Relaxed structures: Pnma Cr3C(010) on P63mc CdSe(10-10)

4 cells of Cr3C(010) on 3 of CdSe(10-10), with [001] along [1-210]; the film is strained by +1.9% and −3.2% in the plane and +1.3% along its normal. The learned potential PET-MAD placed the film on the substrate, for up to three pairs of terminations. DFT then relaxed up to 6 Å on each side of the interface, with the rest of the substrate held and the rest of the film rigid, and the same atoms of each slab alone.

The interface (32 C, 36 Cd, 96 Cr and 36 Se atoms), relaxed in r2SCAN+rVV10:
200
Lattice="4.3285 0 0 0 21.146 0 0 0 48" pbc="T T F"
Se 2.163 4.154 7.265
Se 2.163 11.203 7.265
Se 2.163 18.252 7.265
Cd 2.167 6.535 8.102
Cd 2.167 13.584 8.102
Cd 2.167 20.633 8.102
Cd 0 3.524 8.614
Cd 0 10.572 8.614
Cd 0 17.621 8.614
Se 0.001 0.805 8.733
Se 0.001 7.853 8.733
Se 0.001 14.902 8.733
Se 4.328 4.354 11.168
Se 4.328 11.402 11.168
Se 4.328 18.451 11.168
Cd 0.001 7.003 11.253
Cd 0.001 14.052 11.253
Cd 0.001 21.1 11.253
Se 2.164 0.87 12.445
Cd 2.164 3.523 12.445
Se 2.164 7.919 12.445
Cd 2.164 10.571 12.445
Se 2.164 14.967 12.445
Cd 2.164 17.62 12.445
Cd 2.164 -0.002 14.944
Se 2.164 4.394 14.944
Cd 2.164 7.047 14.944
Se 2.164 11.443 14.944
Cd 2.164 14.096 14.944
Se 2.164 18.492 14.944
Se 0 0.87 16.194
Cd 0 3.523 16.194
Se 0 7.919 16.194
Cd 0 10.571 16.194
Se 0 14.967 16.194
Cd 0 17.62 16.194
Cd 0 -0.002 18.693
Se 0 4.394 18.693
Cd 0 7.047 18.693
Se 0 11.443 18.693
Cd 0 14.096 18.693
Se 0 18.492 18.693
Se 2.164 0.87 19.942
Cd 2.164 3.523 19.942
Se 2.164 7.919 19.942
Cd 2.164 10.571 19.942
Se 2.164 14.967 19.942
Cd 2.164 17.62 19.942
Cd 2.164 -0.002 22.442
Se 2.164 4.394 22.442
Cd 2.164 7.047 22.442
Se 2.164 11.443 22.442
Cd 2.164 14.096 22.442
Se 2.164 18.492 22.442
Cd 4.317 10.393 23.544
Se 0.014 0.94 23.603
Cd 0.016 17.492 23.561
Cd 4.327 3.56 23.677
Se 4.309 7.776 23.822
Se 0.055 14.902 23.809
Se 3.713 18.918 25.717
Se 0.132 11.562 25.904
Cd 4.285 0.326 26.149
Se 4.039 3.873 26.321
Cd 3.855 7.195 26.412
Cd 0.566 14.214 26.423
Cd 1.815 5.237 27.18
Cd 1.571 18.642 27.218
Se 2.831 15.729 27.349
Cd 2.403 12.115 27.364
Se 2.125 1.371 27.693
Se 1.451 9.146 27.704
Cr 3.367 3.306 28.818
Cr 4.263 0.713 28.939
Cr 3.61 8.591 28.912
Cr 0.248 11.117 28.855
Cr 4.042 6.076 29.03
Cr 3.7 13.965 29.049
Cr 0.125 16.522 29.001
Cr 3.792 19.299 29.057
Cr 1.465 7.665 29.646
Cr 1.333 13.021 29.633
Cr 2.073 20.93 29.613
Cr 1.305 2.526 29.7
Cr 2.275 10.394 29.684
Cr 2.098 15.687 29.666
Cr 2.179 5.068 29.765
Cr 1.36 18.319 29.775
C 1.007 0.914 30.936
Cr 3.453 1.676 30.916
Cr 0.036 4.301 30.887
Cr 3.535 6.994 30.909
C 2.55 8.815 30.944
Cr 0.107 9.582 30.894
C 1.046 11.445 30.938
Cr 3.505 12.224 30.88
C 2.523 14.096 30.917
Cr 0.043 14.902 30.939
Cr 3.498 17.532 30.889
Cr 0.017 20.222 30.915
C 2.525 3.511 31.001
C 0.989 6.137 30.968
C 1.036 16.744 31.013
C 2.542 19.395 30.959
Cr 1.357 2.451 32.243
Cr 1.392 7.741 32.194
Cr 2.19 10.374 32.229
Cr 1.399 13.023 32.205
Cr 2.172 15.658 32.242
Cr 2.161 20.98 32.189
Cr 2.174 5.1 32.254
Cr 1.373 18.338 32.26
Cr 0.01 11.195 32.942
Cr 3.547 13.818 32.949
Cr 4.315 0.625 32.954
Cr 3.542 3.262 32.958
Cr 0.019 5.891 32.974
Cr 3.566 8.549 32.952
Cr 0.004 16.476 32.961
Cr 3.534 19.115 32.971
Cr 2.208 1.361 34.244
C 0.351 2.184 34.245
Cr 1.347 4.005 34.246
C 3.203 4.829 34.247
Cr 2.208 6.648 34.244
C 0.351 7.471 34.245
Cr 1.347 9.291 34.246
C 3.203 10.115 34.247
Cr 2.208 11.934 34.244
C 0.351 12.757 34.245
Cr 1.347 14.578 34.246
C 3.203 15.402 34.247
Cr 2.208 17.221 34.244
C 0.351 18.044 34.245
Cr 1.347 19.864 34.246
C 3.203 20.688 34.247
Cr 0.012 0.616 35.539
Cr 3.543 3.258 35.54
Cr 0.012 5.902 35.539
Cr 3.543 8.544 35.54
Cr 0.012 11.189 35.539
Cr 3.543 13.831 35.54
Cr 0.012 16.476 35.539
Cr 3.543 19.117 35.54
Cr 1.38 2.489 36.276
Cr 2.176 5.136 36.273
Cr 1.38 7.776 36.276
Cr 2.176 10.422 36.273
Cr 1.38 13.062 36.276
Cr 2.176 15.709 36.273
Cr 1.38 18.349 36.276
Cr 2.176 20.995 36.273
C 1.013 0.906 37.561
Cr 3.513 1.72 37.586
C 2.539 3.551 37.562
Cr 0.039 4.364 37.588
C 1.013 6.192 37.561
Cr 3.513 7.006 37.586
C 2.539 8.837 37.562
Cr 0.039 9.65 37.588
C 1.013 11.479 37.561
Cr 3.513 12.293 37.586
C 2.539 14.124 37.562
Cr 0.039 14.937 37.588
C 1.013 16.765 37.561
Cr 3.513 17.579 37.586
C 2.539 19.41 37.562
Cr 0.039 20.223 37.588
Cr 1.37 2.488 38.822
Cr 2.182 5.133 38.819
Cr 1.37 7.774 38.822
Cr 2.182 10.419 38.819
Cr 1.37 13.061 38.822
Cr 2.182 15.706 38.819
Cr 1.37 18.347 38.822
Cr 2.182 20.992 38.819
Cr 0.033 0.601 39.682
Cr 3.512 3.244 39.68
Cr 0.033 5.887 39.682
Cr 3.512 8.531 39.68
Cr 0.033 11.173 39.682
Cr 3.512 13.817 39.68
Cr 0.033 16.46 39.682
Cr 3.512 19.104 39.68
Cr 2.261 1.441 40.747
C 0.49 2.233 40.7
Cr 1.281 4.09 40.742
C 3.056 4.874 40.703
Cr 2.261 6.727 40.747
C 0.49 7.519 40.7
Cr 1.281 9.377 40.742
C 3.056 10.16 40.703
Cr 2.261 12.014 40.747
C 0.49 12.806 40.7
Cr 1.281 14.663 40.742
C 3.056 15.447 40.703
Cr 2.261 17.3 40.747
C 0.49 18.092 40.7
Cr 1.281 19.95 40.742
C 3.056 20.733 40.703

The strained slab of Pnma Cr3C(010) alone (32 C and 96 Cr atoms), relaxed in r2SCAN+rVV10:
128
Lattice="4.3285 0 0 0 21.146 0 0 0 25.6" pbc="T T F"
Cr 4.11 0.67 6.947
Cr 3.741 3.313 6.946
Cr 4.11 5.957 6.947
Cr 3.742 8.599 6.946
Cr 4.11 11.243 6.947
Cr 3.741 13.886 6.946
Cr 4.11 16.529 6.947
Cr 3.741 19.172 6.946
Cr 1.405 2.385 7.542
Cr 2.118 5.029 7.543
Cr 1.406 7.672 7.542
Cr 2.118 10.315 7.542
Cr 1.406 12.958 7.543
Cr 2.118 15.602 7.542
Cr 1.405 18.245 7.543
Cr 2.118 20.888 7.542
C 1.02 0.834 8.838
Cr 3.504 1.641 8.769
C 2.504 3.477 8.838
Cr 0.02 4.284 8.769
C 1.02 6.12 8.838
Cr 3.504 6.927 8.769
C 2.504 8.764 8.838
Cr 0.02 9.57 8.769
C 1.02 11.407 8.838
Cr 3.504 12.214 8.769
C 2.504 14.05 8.838
Cr 0.02 14.857 8.769
C 1.02 16.693 8.838
Cr 3.504 17.5 8.769
C 2.504 19.337 8.838
Cr 0.02 20.144 8.769
Cr 1.359 2.411 10.099
Cr 2.164 5.054 10.099
Cr 1.359 7.698 10.099
Cr 2.164 10.341 10.099
Cr 1.359 12.985 10.099
Cr 2.164 15.627 10.099
Cr 1.359 18.271 10.099
Cr 2.164 20.914 10.099
Cr 4.325 0.57 10.849
Cr 3.527 3.214 10.849
Cr 4.325 5.856 10.849
Cr 3.527 8.5 10.849
Cr 4.325 11.143 10.849
Cr 3.527 13.787 10.849
Cr 4.325 16.429 10.849
Cr 3.527 19.073 10.849
Cr 2.192 1.319 12.124
C 0.336 2.143 12.124
Cr 1.332 3.963 12.126
C 3.188 4.787 12.127
Cr 2.192 6.606 12.124
C 0.336 7.429 12.124
Cr 1.332 9.25 12.126
C 3.188 10.073 12.127
Cr 2.192 11.892 12.124
C 0.336 12.716 12.124
Cr 1.332 14.536 12.126
C 3.188 15.36 12.127
Cr 2.192 17.179 12.124
C 0.336 18.002 12.124
Cr 1.332 19.823 12.126
C 3.188 20.646 12.127
Cr 4.326 0.574 13.419
Cr 3.528 3.216 13.42
Cr 4.326 5.86 13.419
Cr 3.528 8.502 13.42
Cr 4.326 11.147 13.419
Cr 3.528 13.789 13.42
Cr 4.326 16.434 13.419
Cr 3.528 19.075 13.42
Cr 1.365 2.447 14.156
Cr 2.161 5.094 14.153
Cr 1.365 7.734 14.156
Cr 2.161 10.38 14.153
Cr 1.365 13.02 14.156
Cr 2.161 15.667 14.153
Cr 1.365 18.307 14.156
Cr 2.161 20.953 14.153
C 0.998 0.864 15.441
C 2.524 3.509 15.442
C 0.998 6.15 15.441
C 2.524 8.796 15.442
C 0.998 11.437 15.441
C 2.524 14.082 15.442
C 0.998 16.723 15.441
C 2.524 19.369 15.442
Cr 3.498 1.678 15.466
Cr 0.024 4.322 15.468
Cr 3.498 6.964 15.466
Cr 0.024 9.608 15.468
Cr 3.498 12.251 15.466
Cr 0.024 14.895 15.468
Cr 3.498 17.537 15.466
Cr 0.024 20.181 15.468
Cr 1.355 2.446 16.702
Cr 2.167 5.091 16.699
Cr 1.355 7.732 16.702
Cr 2.167 10.377 16.699
Cr 1.355 13.019 16.702
Cr 2.167 15.664 16.699
Cr 1.355 18.305 16.702
Cr 2.167 20.951 16.699
Cr 0.018 0.559 17.562
Cr 3.497 3.202 17.56
Cr 0.018 5.845 17.562
Cr 3.497 8.489 17.56
Cr 0.018 11.132 17.562
Cr 3.497 13.775 17.56
Cr 0.018 16.418 17.562
Cr 3.497 19.062 17.56
Cr 2.246 1.399 18.627
C 0.475 2.191 18.579
Cr 1.266 4.048 18.622
C 3.041 4.832 18.583
Cr 2.246 6.685 18.627
C 0.475 7.477 18.579
Cr 1.266 9.335 18.622
C 3.041 10.118 18.583
Cr 2.246 11.972 18.627
C 0.475 12.764 18.579
Cr 1.266 14.621 18.622
C 3.041 15.405 18.583
Cr 2.246 17.258 18.627
C 0.475 18.05 18.579
Cr 1.266 19.908 18.622
C 3.041 20.691 18.583

The interface (32 C, 36 Cd, 96 Cr and 36 Se atoms), relaxed in r2SCAN+rVV10:
200
Lattice="4.3285 0 0 0 21.146 0 0 0 48" pbc="T T F"
Se 2.163 4.154 7.232
Se 2.163 11.203 7.232
Se 2.163 18.252 7.232
Cd 2.167 6.535 8.069
Cd 2.167 13.584 8.069
Cd 2.167 20.633 8.069
Cd 0 3.524 8.581
Cd 0 10.572 8.581
Cd 0 17.621 8.581
Se 0.001 0.805 8.7
Se 0.001 7.853 8.7
Se 0.001 14.902 8.7
Se 4.328 4.354 11.134
Se 4.328 11.402 11.134
Se 4.328 18.451 11.134
Cd 0.001 7.003 11.22
Cd 0.001 14.052 11.22
Cd 0.001 21.1 11.22
Se 2.164 0.87 12.412
Cd 2.164 3.523 12.412
Se 2.164 7.919 12.412
Cd 2.164 10.571 12.412
Se 2.164 14.967 12.412
Cd 2.164 17.62 12.412
Cd 2.164 -0.002 14.911
Se 2.164 4.394 14.911
Cd 2.164 7.047 14.911
Se 2.164 11.443 14.911
Cd 2.164 14.096 14.911
Se 2.164 18.492 14.911
Se 0 0.87 16.161
Cd 0 3.523 16.161
Se 0 7.919 16.161
Cd 0 10.571 16.161
Se 0 14.967 16.161
Cd 0 17.62 16.161
Cd 0 -0.002 18.66
Se 0 4.394 18.66
Cd 0 7.047 18.66
Se 0 11.443 18.66
Cd 0 14.096 18.66
Se 0 18.492 18.66
Se 2.164 0.87 19.909
Cd 2.164 3.523 19.909
Se 2.164 7.919 19.909
Cd 2.164 10.571 19.909
Se 2.164 14.967 19.909
Cd 2.164 17.62 19.909
Cd 2.164 -0.002 22.408
Se 2.164 4.394 22.408
Cd 2.164 7.047 22.408
Se 2.164 11.443 22.408
Cd 2.164 14.096 22.408
Se 2.164 18.492 22.408
Se 4.313 15.295 23.383
Cd 4.309 10.395 23.459
Se 4.321 0.954 23.589
Cd 4.315 3.58 23.711
Se 0.002 7.801 23.713
Cd 0.038 18.039 23.964
Se 0.408 11.83 25.593
Cd 3.913 14.409 25.74
Cd 4.019 20.819 25.872
Cd 0.163 7.275 26.271
Se 0.304 4.022 26.435
Se 3.87 17.431 26.678
Cd 1.765 19.422 26.968
Cd 2.466 5.48 27.102
Cd 2.639 11.844 27.098
Se 2.642 1.505 27.403
Se 1.738 9.228 27.422
Se 1.688 14.736 27.433
Cr 0.433 0.506 28.644
Cr 3.897 3.18 28.637
Cr 0.364 5.681 28.663
Cr 3.958 8.453 28.706
Cr 0.527 11.019 28.683
Cr 3.972 13.778 28.718
Cr 0.485 16.423 28.673
Cr 3.895 18.857 28.665
Cr 2.609 1.194 29.767
C 0.778 2.093 29.843
Cr 1.772 3.872 29.753
Cr 2.634 6.482 29.78
C 0.781 7.284 29.835
Cr 1.783 9.097 29.806
Cr 2.646 11.835 29.793
Cr 1.775 14.473 29.813
Cr 2.61 17.137 29.799
Cr 1.711 19.735 29.762
C 3.584 20.519 29.817
C 3.587 4.662 29.936
C 3.576 10.037 29.888
C 0.805 12.637 29.87
C 3.588 15.357 29.877
C 0.786 17.926 29.928
Cr 0.417 0.474 31.082
Cr 3.976 8.409 31.108
Cr 0.498 11.032 31.118
Cr 3.974 13.719 31.128
Cr 3.94 3.087 31.164
Cr 0.41 5.773 31.159
Cr 0.425 16.345 31.186
Cr 3.952 19.014 31.167
Cr 1.776 2.327 31.823
Cr 2.585 4.959 31.831
Cr 1.815 7.581 31.822
Cr 2.622 10.259 31.829
Cr 1.792 12.901 31.839
Cr 2.601 15.546 31.842
Cr 1.799 18.183 31.842
Cr 2.579 20.824 31.817
C 1.45 0.762 33.138
Cr 3.917 1.542 33.149
C 2.928 3.398 33.141
C 1.447 6.037 33.15
C 2.941 8.688 33.138
C 1.457 11.329 33.144
C 2.945 13.974 33.147
Cr 0.473 20.061 33.145
Cr 0.469 4.178 33.152
Cr 3.918 6.835 33.15
Cr 0.483 9.473 33.152
Cr 3.922 12.121 33.151
Cr 0.473 14.77 33.162
C 1.457 16.623 33.153
Cr 3.917 17.414 33.159
C 2.937 19.269 33.15
Cr 1.797 2.329 34.429
Cr 2.596 4.971 34.429
Cr 1.797 7.615 34.429
Cr 2.596 10.257 34.429
Cr 1.797 12.902 34.429
Cr 2.596 15.544 34.429
Cr 1.797 18.188 34.429
Cr 2.596 20.83 34.429
Cr 0.431 0.451 35.163
Cr 3.963 3.097 35.166
Cr 0.431 5.737 35.163
Cr 3.963 8.384 35.166
Cr 0.431 11.024 35.163
Cr 3.963 13.67 35.166
Cr 0.431 16.31 35.163
Cr 3.963 18.957 35.166
Cr 2.643 1.226 36.442
Cr 1.748 3.869 36.443
Cr 2.643 6.513 36.442
Cr 1.748 9.156 36.443
Cr 2.643 11.799 36.442
Cr 1.748 14.442 36.443
Cr 2.643 17.086 36.442
Cr 1.748 19.729 36.443
C 0.768 2.02 36.467
C 3.622 4.665 36.466
C 0.768 7.307 36.467
C 3.622 9.951 36.466
C 0.768 12.593 36.467
C 3.622 15.238 36.466
C 0.768 17.88 36.467
C 3.622 20.524 36.466
Cr 0.472 0.448 37.751
Cr 3.92 3.091 37.752
Cr 0.472 5.734 37.751
Cr 3.92 8.378 37.752
Cr 0.472 11.021 37.751
Cr 3.92 13.664 37.752
Cr 0.472 16.307 37.751
Cr 3.92 18.951 37.752
Cr 1.754 2.343 38.498
Cr 2.636 4.988 38.495
Cr 1.754 7.63 38.498
Cr 2.636 10.274 38.495
Cr 1.754 12.916 38.498
Cr 2.636 15.561 38.495
Cr 1.754 18.203 38.498
Cr 2.636 20.847 38.495
C 1.391 0.717 39.718
C 2.996 3.368 39.724
C 1.391 6.004 39.718
C 2.996 8.655 39.724
C 1.391 11.29 39.718
C 2.996 13.941 39.724
C 1.391 16.577 39.718
C 2.996 19.228 39.724
Cr 3.925 1.562 39.854
Cr 0.465 4.204 39.854
Cr 3.925 6.848 39.854
Cr 0.465 9.491 39.854
Cr 3.925 12.135 39.854
Cr 0.465 14.777 39.854
Cr 3.925 17.421 39.854
Cr 0.465 20.064 39.854
Cr 1.671 2.399 40.779
Cr 2.724 5.057 40.781
Cr 1.671 7.685 40.779
Cr 2.724 10.344 40.781
Cr 1.671 12.972 40.779
Cr 2.724 15.63 40.781
Cr 1.671 18.259 40.779
Cr 2.724 20.917 40.781

The strained slab of Pnma Cr3C(010) alone (32 C and 96 Cr atoms), relaxed in r2SCAN+rVV10:
128
Lattice="4.3285 0 0 0 21.146 0 0 0 25.6" pbc="T T F"
Cr 0.485 0.582 6.766
Cr 3.939 3.04 6.784
Cr 0.484 5.864 6.766
Cr 3.939 8.328 6.784
Cr 0.484 11.149 6.767
Cr 3.939 13.614 6.784
Cr 0.486 16.436 6.766
Cr 3.937 18.894 6.783
Cr 2.626 1.273 7.738
Cr 2.627 6.561 7.739
Cr 2.627 11.848 7.739
Cr 2.626 17.135 7.739
Cr 1.742 3.983 7.768
C 3.573 4.756 7.839
Cr 1.744 9.268 7.768
C 3.573 10.043 7.839
Cr 1.743 14.555 7.768
C 3.574 15.33 7.838
Cr 1.741 19.843 7.768
C 3.575 20.613 7.837
C 0.891 2.158 7.927
C 0.89 7.444 7.924
C 0.89 12.73 7.924
C 0.89 18.017 7.926
Cr 0.423 0.542 9.142
Cr 3.932 3.169 9.118
Cr 0.424 5.829 9.142
Cr 3.934 8.456 9.118
Cr 0.424 11.115 9.142
Cr 3.933 13.742 9.118
Cr 0.424 16.401 9.142
Cr 3.932 19.028 9.118
Cr 1.793 2.381 9.847
Cr 2.615 5.025 9.835
Cr 1.794 7.668 9.847
Cr 2.615 10.311 9.835
Cr 1.793 12.955 9.847
Cr 2.615 15.598 9.835
Cr 1.792 18.241 9.847
Cr 2.615 20.884 9.835
C 2.953 3.465 11.149
C 2.953 8.751 11.149
C 2.953 14.038 11.149
C 2.953 19.324 11.149
C 1.463 0.817 11.152
Cr 3.927 1.614 11.156
Cr 0.491 4.248 11.155
C 1.463 6.104 11.152
Cr 3.927 6.9 11.156
Cr 0.491 9.534 11.155
C 1.463 11.39 11.152
Cr 3.927 12.187 11.156
Cr 0.491 14.821 11.155
C 1.463 16.677 11.152
Cr 3.927 17.473 11.156
Cr 0.491 20.108 11.155
Cr 1.809 2.391 12.434
Cr 2.607 5.033 12.433
Cr 1.809 7.678 12.434
Cr 2.607 10.32 12.433
Cr 1.809 12.964 12.434
Cr 2.607 15.606 12.433
Cr 1.809 18.251 12.434
Cr 2.607 20.893 12.433
Cr 0.443 0.514 13.168
Cr 3.974 3.16 13.17
Cr 0.443 5.8 13.168
Cr 3.974 8.446 13.17
Cr 0.443 11.087 13.168
Cr 3.974 13.733 13.17
Cr 0.443 16.373 13.168
Cr 3.974 19.019 13.17
Cr 2.655 1.289 14.447
Cr 1.76 3.932 14.448
Cr 2.655 6.575 14.447
Cr 1.76 9.219 14.448
Cr 2.655 11.862 14.447
Cr 1.76 14.505 14.448
Cr 2.655 17.148 14.447
Cr 1.76 19.792 14.448
C 0.78 2.083 14.472
C 3.633 4.728 14.47
C 0.78 7.369 14.472
C 3.633 10.014 14.47
C 0.78 12.656 14.472
C 3.633 15.301 14.47
C 0.78 17.942 14.472
C 3.633 20.587 14.47
Cr 0.483 0.51 15.755
Cr 3.931 3.154 15.757
Cr 0.483 5.797 15.755
Cr 3.931 8.44 15.757
Cr 0.483 11.083 15.755
Cr 3.931 13.727 15.757
Cr 0.483 16.37 15.755
Cr 3.931 19.013 15.757
Cr 1.766 2.406 16.503
Cr 2.647 5.05 16.5
Cr 1.766 7.692 16.503
Cr 2.647 10.337 16.5
Cr 1.766 12.979 16.503
Cr 2.647 15.623 16.5
Cr 1.766 18.265 16.503
Cr 2.647 20.91 16.5
C 1.402 0.78 17.722
C 3.008 3.431 17.729
C 1.402 6.067 17.722
C 3.008 8.718 17.729
C 1.402 11.353 17.722
C 3.008 14.004 17.729
C 1.402 16.64 17.722
C 3.008 19.291 17.729
Cr 3.936 1.625 17.859
Cr 0.476 4.267 17.858
Cr 3.936 6.911 17.859
Cr 0.476 9.553 17.858
Cr 3.936 12.197 17.859
Cr 0.476 14.84 17.858
Cr 3.936 17.484 17.859
Cr 0.476 20.127 17.858
Cr 1.682 2.462 18.783
Cr 2.736 5.12 18.785
Cr 1.682 7.748 18.783
Cr 2.736 10.406 18.785
Cr 1.682 13.035 18.783
Cr 2.736 15.693 18.785
Cr 1.682 18.321 18.783
Cr 2.736 20.979 18.785

The interface (32 C, 36 Cd, 96 Cr and 36 Se atoms), relaxed in r2SCAN+rVV10:
200
Lattice="4.3285 0 0 0 21.146 0 0 0 48" pbc="T T F"
Se 2.163 4.154 6.916
Se 2.163 11.203 6.916
Se 2.163 18.252 6.916
Cd 2.167 6.535 7.753
Cd 2.167 13.584 7.753
Cd 2.167 20.633 7.753
Cd 0 3.524 8.265
Cd 0 10.572 8.265
Cd 0 17.621 8.265
Se 0.001 0.805 8.384
Se 0.001 7.853 8.384
Se 0.001 14.902 8.384
Se 4.328 4.354 10.818
Se 4.328 11.402 10.818
Se 4.328 18.451 10.818
Cd 0.001 7.003 10.904
Cd 0.001 14.052 10.904
Cd 0.001 21.1 10.904
Se 2.164 0.87 12.096
Cd 2.164 3.523 12.096
Se 2.164 7.919 12.096
Cd 2.164 10.571 12.096
Se 2.164 14.967 12.096
Cd 2.164 17.62 12.096
Cd 2.164 -0.002 14.595
Se 2.164 4.394 14.595
Cd 2.164 7.047 14.595
Se 2.164 11.443 14.595
Cd 2.164 14.096 14.595
Se 2.164 18.492 14.595
Se 0 0.87 15.845
Cd 0 3.523 15.845
Se 0 7.919 15.845
Cd 0 10.571 15.845
Se 0 14.967 15.845
Cd 0 17.62 15.845
Cd 0 -0.002 18.344
Se 0 4.394 18.344
Cd 0 7.047 18.344
Se 0 11.443 18.344
Cd 0 14.096 18.344
Se 0 18.492 18.344
Se 2.164 0.87 19.593
Cd 2.164 3.523 19.593
Se 2.164 7.919 19.593
Cd 2.164 10.571 19.593
Se 2.164 14.967 19.593
Cd 2.164 17.62 19.593
Cd 2.164 -0.002 22.092
Se 2.164 4.394 22.092
Cd 2.164 7.047 22.092
Se 2.164 11.443 22.092
Cd 2.164 14.096 22.092
Se 2.164 18.492 22.092
Cd 4.314 3.393 23.163
Se 0.017 8.012 23.291
Se 0.001 0.803 23.354
Cd 0.011 10.684 23.421
Se 4.303 14.948 23.436
Cd 4.326 17.627 23.373
Se 0.317 4.377 25.554
Cd 0.286 7.005 25.666
Se 0.496 18.741 25.778
Se 3.486 11.325 25.859
Cd 3.906 13.959 25.92
Cd 0.202 0.243 25.964
Cd 2.528 4.184 27.006
Se 2.352 1.343 27.073
Se 1.771 14.971 27.129
Se 2.427 7.288 27.186
Cd 2.763 17.989 27.171
Cd 1.087 10.397 27.318
Cr 1.589 2.999 29.312
Cr 2.553 5.856 29.3
Cr 1.655 8.373 29.265
Cr 1.586 13.768 29.295
Cr 2.459 16.262 29.281
Cr 2.514 0.504 29.352
Cr 2.568 11.092 29.447
Cr 1.551 18.979 29.428
C 3.309 3.972 29.465
C 0.748 6.592 29.532
C 3.345 9.258 29.518
C 0.813 11.938 29.472
C 0.762 17.158 29.506
C 3.299 19.829 29.485
C 0.712 1.259 29.554
C 3.36 14.511 29.554
Cr 3.774 18.175 30.447
Cr 3.813 2.36 30.5
Cr 0.274 4.98 30.468
Cr 3.856 7.668 30.521
Cr 0.329 10.275 30.46
Cr 3.862 12.931 30.516
Cr 0.26 15.575 30.516
Cr 0.239 20.833 30.536
Cr 2.396 4.185 31.322
Cr 1.706 6.841 31.347
Cr 1.676 1.548 31.358
Cr 2.444 9.513 31.36
Cr 1.692 12.113 31.37
Cr 2.392 14.756 31.363
Cr 1.651 17.438 31.357
Cr 2.397 20.028 31.369
Cr 3.757 0.763 32.593
C 2.795 2.639 32.626
Cr 0.321 3.409 32.577
C 1.293 5.273 32.612
Cr 3.775 6.04 32.571
C 2.817 7.921 32.628
Cr 0.339 8.694 32.582
C 1.293 10.559 32.635
Cr 3.781 11.334 32.578
C 2.814 13.196 32.629
Cr 0.319 13.983 32.6
C 1.282 15.853 32.634
Cr 3.754 16.618 32.58
C 2.797 18.481 32.64
Cr 0.305 19.254 32.584
C 1.272 21.123 32.628
Cr 1.65 1.548 33.916
Cr 2.437 4.199 33.909
Cr 1.658 6.835 33.905
Cr 2.449 9.484 33.917
Cr 1.659 12.122 33.923
Cr 2.43 14.765 33.914
Cr 1.642 17.411 33.919
Cr 2.424 20.047 33.922
Cr 3.81 2.356 34.625
Cr 0.278 4.997 34.622
Cr 3.81 7.643 34.625
Cr 0.278 10.283 34.622
Cr 3.81 12.929 34.625
Cr 0.278 15.57 34.622
Cr 3.81 18.216 34.625
Cr 0.278 20.856 34.622
Cr 2.473 0.457 35.917
C 0.615 1.279 35.916
Cr 1.613 3.1 35.916
C 3.467 3.926 35.917
Cr 2.473 5.743 35.917
C 0.615 6.566 35.916
Cr 1.613 8.387 35.916
C 3.467 9.213 35.917
Cr 2.473 11.03 35.917
C 0.615 11.852 35.916
Cr 1.613 13.673 35.916
C 3.467 14.499 35.917
Cr 2.473 16.317 35.917
C 0.615 17.139 35.916
Cr 1.613 18.96 35.916
C 3.467 19.786 35.917
Cr 3.773 2.338 37.174
Cr 0.312 4.981 37.175
Cr 3.773 7.624 37.174
Cr 0.312 10.267 37.175
Cr 3.773 12.911 37.174
Cr 0.312 15.554 37.175
Cr 3.773 18.197 37.174
Cr 0.312 20.84 37.175
Cr 1.596 1.577 37.963
Cr 2.486 4.221 37.965
Cr 1.596 6.864 37.963
Cr 2.486 9.507 37.965
Cr 1.596 12.15 37.963
Cr 2.486 14.794 37.965
Cr 1.596 17.437 37.963
Cr 2.486 20.08 37.965
C 1.331 0 39.226
C 2.752 2.644 39.226
C 1.331 5.287 39.226
C 2.752 7.93 39.226
C 1.331 10.573 39.226
C 2.752 13.217 39.226
C 1.331 15.86 39.226
C 2.752 18.503 39.226
Cr 3.757 0.798 39.258
Cr 0.323 3.444 39.256
Cr 3.757 6.084 39.258
Cr 0.323 8.73 39.256
Cr 3.757 11.371 39.258
Cr 0.323 14.017 39.256
Cr 3.757 16.657 39.258
Cr 0.323 19.303 39.256
Cr 1.724 1.515 40.541
Cr 2.358 4.156 40.542
Cr 1.724 6.802 40.541
Cr 2.358 9.442 40.542
Cr 1.724 12.088 40.541
Cr 2.358 14.729 40.542
Cr 1.724 17.375 40.541
Cr 2.358 20.015 40.542
Cr 4.075 2.571 41.066
Cr 0.019 5.212 41.065
Cr 4.075 7.858 41.066
Cr 0.019 10.499 41.065
Cr 4.075 13.144 41.066
Cr 0.019 15.785 41.065
Cr 4.075 18.431 41.066
Cr 0.019 21.072 41.065
